Relaxed structures from a DFT study of the reaction Si2H5* → SiH* + SiH4(g) (elimination from an adsorbed fragment; the group's SiH3 leaves with one of its own H atoms) at the two atoms of one dimer (Ge-Si2H5 and Ge-H) on otherwise H-covered Ge(001)-2×1

They can include metastable forms and reference structures, such as a clean host or a free molecule. Learned potentials proposed many of the starting structures, and made any amorphous part.

A slab (Ge112H52Si2), relaxed in r2SCAN+rVV10 with the first 64 atoms held:
166
Lattice="16.001 0 0 0 16.001 0 0 0 27.5" pbc="T T F"
H 2 0.829 6
H 6 0.829 6
H 10.001 0.829 6
H 14.001 0.829 6
H 2 3.171 6
H 6 3.171 6
H 10.001 3.171 6
H 14.001 3.171 6
H 2 4.829 6
H 6 4.829 6
H 10.001 4.829 6
H 14.001 4.829 6
H 2 7.171 6
H 6 7.171 6
H 10.001 7.171 6
H 14.001 7.171 6
H 2 8.83 6
H 6 8.83 6
H 10.001 8.83 6
H 14.001 8.83 6
H 2 11.172 6
H 6 11.172 6
H 10.001 11.172 6
H 14.001 11.172 6
H 2 12.83 6
H 6 12.83 6
H 10.001 12.83 6
H 14.001 12.83 6
H 2 15.172 6
H 6 15.172 6
H 10.001 15.172 6
H 14.001 15.172 6
Ge 2 2 7
Ge 6 2 7
Ge 10.001 2 7
Ge 14.001 2 7
Ge 2 6 7
Ge 6 6 7
Ge 10.001 6 7
Ge 14.001 6 7
Ge 2 10.001 7
Ge 6 10.001 7
Ge 10.001 10.001 7
Ge 14.001 10.001 7
Ge 2 14.001 7
Ge 6 14.001 7
Ge 10.001 14.001 7
Ge 14.001 14.001 7
Ge 0 2 8.414
Ge 4 2 8.414
Ge 8.001 2 8.414
Ge 12.001 2 8.414
Ge 0 6 8.414
Ge 4 6 8.414
Ge 8.001 6 8.414
Ge 12.001 6 8.414
Ge 0 10.001 8.414
Ge 4 10.001 8.414
Ge 8.001 10.001 8.414
Ge 12.001 10.001 8.414
Ge 0 14.001 8.414
Ge 4 14.001 8.414
Ge 8.001 14.001 8.414
Ge 12.001 14.001 8.414
Ge 4.031 0 9.823
Ge 7.969 0 9.823
Ge 12.031 0 9.824
Ge 15.969 0 9.823
Ge 4.031 4 9.822
Ge 7.969 4 9.822
Ge 12.034 3.999 9.822
Ge 15.969 4.001 9.824
Ge 4.031 8 9.822
Ge 7.969 8.001 9.822
Ge 12.034 8 9.821
Ge 15.97 8.001 9.823
Ge 4.03 12.001 9.822
Ge 7.969 12.001 9.822
Ge 12.033 12.001 9.822
Ge 15.969 12 9.823
Ge 2 0 11.15
Ge 10.002 3.997 11.146
Ge 10.002 8.001 11.145
Ge 10.002 12.004 11.146
Ge 10 0 11.152
Ge 2 4 11.15
Ge 2 8 11.151
Ge 2 12 11.15
Ge 6 0 11.321
Ge 14 0 11.322
Ge 5.999 3.999 11.319
Ge 14 4.001 11.323
Ge 5.998 8.001 11.318
Ge 14.001 8 11.321
Ge 5.999 12.002 11.319
Ge 14 12 11.323
Ge 2 2 12.513
Ge 10 2.001 12.515
Ge 2.001 6.001 12.514
Ge 10.006 5.998 12.504
Ge 2.001 10 12.515
Ge 10.005 10.002 12.505
Ge 1.999 14.001 12.513
Ge 9.999 14 12.515
Ge 6 2 12.783
Ge 13.999 2.001 12.785
Ge 5.999 6 12.779
Ge 13.999 6.002 12.787
Ge 5.998 10.001 12.779
Ge 13.999 9.999 12.786
Ge 6 14.001 12.783
Ge 13.999 14 12.785
Ge 0.118 2 14.074
Ge 3.882 2 14.073
Ge 8.117 2.003 14.074
Ge 11.881 2.001 14.076
Ge 0.119 6.001 14.075
Ge 3.884 6 14.074
Ge 8.123 6.006 14.054
Ge 11.877 6.001 14.074
Ge 0.119 10 14.075
Ge 3.884 10 14.074
Ge 8.121 9.996 14.056
Ge 11.877 10 14.074
Ge 0.118 14.001 14.073
Ge 3.882 14 14.073
Ge 8.116 13.999 14.075
Ge 11.88 13.999 14.075
Ge 0.752 0 15.334
Ge 3.248 0 15.334
Ge 8.75 0.001 15.335
Ge 11.246 0 15.335
Ge 0.754 4 15.335
Ge 3.249 4 15.334
Ge 8.747 4.009 15.329
Ge 11.243 4.002 15.336
Ge 0.755 8 15.336
Ge 3.251 8 15.336
Ge 8.721 8 15.35
Ge 11.227 8.001 15.332
Ge 0.753 12.001 15.335
Ge 3.249 12 15.335
Ge 8.747 11.993 15.33
Ge 11.243 11.999 15.336
H 0.217 -0.001 16.776
H 3.784 0 16.776
H 8.215 0 16.777
H 11.781 0 16.778
H 0.219 3.999 16.777
H 3.786 4.001 16.776
H 8.21 4.015 16.772
H 11.776 4.006 16.779
H 0.22 8 16.778
H 3.789 8 16.778
H 11.773 8.002 16.771
H 0.217 12.001 16.777
H 3.785 12.002 16.777
H 8.21 11.985 16.772
H 11.777 11.997 16.778
Si 7.733 7.981 17.523
H 6.84 6.793 17.62
H 6.89 9.2 17.674
H 10.22 6.702 18.983
H 10.234 9.114 19.073
Si 9.375 7.908 19.179
H 8.779 7.86 20.54

A slab (Ge112H48Si), relaxed in r2SCAN+rVV10 with the first 64 atoms held:
161
Lattice="16.001 0 0 0 16.001 0 0 0 27.5" pbc="T T F"
H 2 0.829 6
H 6 0.829 6
H 10.001 0.829 6
H 14.001 0.829 6
H 2 3.171 6
H 6 3.171 6
H 10.001 3.171 6
H 14.001 3.171 6
H 2 4.829 6
H 6 4.829 6
H 10.001 4.829 6
H 14.001 4.829 6
H 2 7.171 6
H 6 7.171 6
H 10.001 7.171 6
H 14.001 7.171 6
H 2 8.83 6
H 6 8.83 6
H 10.001 8.83 6
H 14.001 8.83 6
H 2 11.172 6
H 6 11.172 6
H 10.001 11.172 6
H 14.001 11.172 6
H 2 12.83 6
H 6 12.83 6
H 10.001 12.83 6
H 14.001 12.83 6
H 2 15.172 6
H 6 15.172 6
H 10.001 15.172 6
H 14.001 15.172 6
Ge 2 2 7
Ge 6 2 7
Ge 10.001 2 7
Ge 14.001 2 7
Ge 2 6 7
Ge 6 6 7
Ge 10.001 6 7
Ge 14.001 6 7
Ge 2 10.001 7
Ge 6 10.001 7
Ge 10.001 10.001 7
Ge 14.001 10.001 7
Ge 2 14.001 7
Ge 6 14.001 7
Ge 10.001 14.001 7
Ge 14.001 14.001 7
Ge 0 2 8.414
Ge 4 2 8.414
Ge 8.001 2 8.414
Ge 12.001 2 8.414
Ge 0 6 8.414
Ge 4 6 8.414
Ge 8.001 6 8.414
Ge 12.001 6 8.414
Ge 0 10.001 8.414
Ge 4 10.001 8.414
Ge 8.001 10.001 8.414
Ge 12.001 10.001 8.414
Ge 0 14.001 8.414
Ge 4 14.001 8.414
Ge 8.001 14.001 8.414
Ge 12.001 14.001 8.414
Ge 4.03 0.002 9.818
Ge 7.97 0.001 9.819
Ge 12.042 0.002 9.816
Ge 15.973 0 9.821
Ge 4.035 4 9.821
Ge 7.973 4.001 9.821
Ge 12.044 3.997 9.814
Ge 15.979 3.999 9.819
Ge 4.029 8.002 9.822
Ge 7.966 8.002 9.825
Ge 12.028 8.008 9.83
Ge 15.969 8.002 9.824
Ge 4.022 12.002 9.819
Ge 7.966 11.998 9.827
Ge 12.013 11.99 9.838
Ge 15.964 12 9.823
Ge 2.002 0 11.149
Ge 10.01 0.001 11.131
Ge 2.007 4.003 11.15
Ge 10.014 3.989 11.132
Ge 2 8.004 11.152
Ge 9.992 8.001 11.163
Ge 1.994 12 11.151
Ge 9.977 11.966 11.19
Ge 5.997 0.01 11.311
Ge 6.003 4.008 11.318
Ge 14.013 3.993 11.309
Ge 5.996 8.012 11.32
Ge 14.001 8.004 11.325
Ge 5.99 12.006 11.311
Ge 13.994 11.998 11.322
Ge 14.007 15.999 11.318
Ge 2.005 2.001 12.51
Ge 10.008 1.995 12.502
Ge 2.012 6.003 12.514
Ge 10.035 5.984 12.488
Ge 2.001 10.002 12.518
Ge 2.002 14.001 12.512
Ge 10.014 14.008 12.491
Ge 9.975 9.961 12.601
Ge 6.003 2.007 12.777
Ge 14.008 1.998 12.778
Ge 5.998 6.011 12.777
Ge 14.024 5.989 12.766
Ge 5.983 10.016 12.779
Ge 13.998 10.004 12.794
Ge 5.99 14.012 12.763
Ge 14.005 14.001 12.781
Ge 8.144 6.003 14.013
Ge 8.119 14.05 14.016
Ge 0.123 2.001 14.07
Ge 3.886 2.002 14.07
Ge 8.124 2.014 14.059
Ge 11.889 1.991 14.061
Ge 0.128 6 14.068
Ge 3.889 6.007 14.082
Ge 11.918 5.974 14.051
Ge 0.119 10.002 14.077
Ge 3.881 10.001 14.082
Ge 11.886 9.989 14.114
Ge 0.121 14.001 14.072
Ge 3.884 14.001 14.072
Ge 11.885 14 14.066
Ge 8.031 10.027 14.181
Ge 0.756 0.001 15.331
Ge 3.251 0.002 15.33
Ge 8.753 0.016 15.316
Ge 0.757 4.001 15.33
Ge 3.253 4.001 15.333
Ge 8.765 4.016 15.306
Ge 11.259 3.99 15.32
Ge 0.753 7.999 15.332
Ge 3.249 8.005 15.346
Ge 0.757 12.003 15.336
Ge 3.253 12.002 15.338
Ge 11.243 12.012 15.344
Ge 8.748 12.1 15.323
Ge 11.248 15.999 15.326
Ge 11.321 7.948 15.352
Ge 8.83 7.827 15.472
Si 7.306 9.203 16.555
H 8.223 4.033 16.746
H 0.22 0.003 16.773
H 3.787 0.002 16.773
H 11.781 0.001 16.769
H 0.22 4.002 16.772
H 3.786 3.997 16.776
H 11.793 3.997 16.762
H 11.894 7.933 16.78
H 0.206 7.992 16.77
H 3.773 8.006 16.789
H 0.218 12.006 16.777
H 3.788 12.008 16.78
H 11.759 12.038 16.792
H 8.212 12.25 16.753
H 8.207 15.995 16.754
H 8.439 9.921 17.269
